Relaxed surfaces of Eu2LuS3 (P-3m1)

Miller indices refer to the conventional cell with roughly a = 4.0 Å, c = 10.0 Å. A slab's termination, or an adsorbate's site, needn't be the most stable one. Unless it was free, the lattice is the bulk crystal's, which may come from another functional.

A (10-12) slab (8 Eu, 4 Lu and 12 S atoms, net moment 56.3 μB), relaxed in r2SCAN:
24
Lattice="3.9908 0 0 0 12.11 0 0 0 24.1909" pbc="T T F"
S 0 4.118 7.651
S 0 11.922 7.738
Eu 1.995 2.025 7.788
Eu 1.995 6.183 7.901
S 0 8.316 7.94
Lu 1.995 10.129 8.163
S 1.995 2.114 10.602
Eu 0 4.19 10.61
Eu 0 0.053 10.71
S 1.995 6.305 10.737
Lu 0 8.151 10.74
S 1.995 10.032 10.718
Eu 1.995 2.194 13.481
S 0 4.324 13.473
Lu 1.995 6.206 13.451
S 0 8.052 13.454
S 0 0.133 13.589
Eu 1.995 10.166 13.581
Lu 0 4.228 16.028
S 1.995 6.041 16.251
Eu 0 8.174 16.289
Eu 0 0.222 16.403
S 1.995 2.435 16.453
S 1.995 10.239 16.54

A (10-13) slab (10 Eu, 5 Lu and 15 S atoms, net moment 71.3 μB), relaxed in r2SCAN with the first 11 atoms held:
30
Lattice="3.9908 0 0 1.9954 14.3658 0 0 0 26.9259" pbc="T T F"
S 1.995 5.036 11.497
Lu 3.991 6.883 11.758
S 1.995 8.729 12.019
Eu 3.991 10.8 12.514
S 1.995 12.818 12.954
Eu 1.995 0.47 13.394
S 3.991 2.542 13.889
Lu 1.995 4.388 14.15
S 3.991 6.235 14.411
Eu 1.995 8.306 14.907
S 3.991 10.324 15.346
Eu 1.995 1.568 7.767
S 3.991 3.567 8.082
Eu 1.995 5.52 8.694
S 3.991 7.575 9.037
Lu 1.995 9.318 9.555
S 3.991 11.137 9.569
Eu 1.995 13.252 10.059
S 1.995 0.946 10.528
Eu 3.991 2.976 10.989
Eu 1.995 12.328 15.745
S 1.995 0.075 16.201
Lu 3.991 1.963 16.582
S 1.995 3.773 16.816
Eu 3.991 5.829 17.263
S 1.995 7.805 17.833
Eu 3.991 9.85 18.15
S 1.995 11.984 18.688
Lu 3.991 13.902 18.716
S 3.991 1.185 19.113
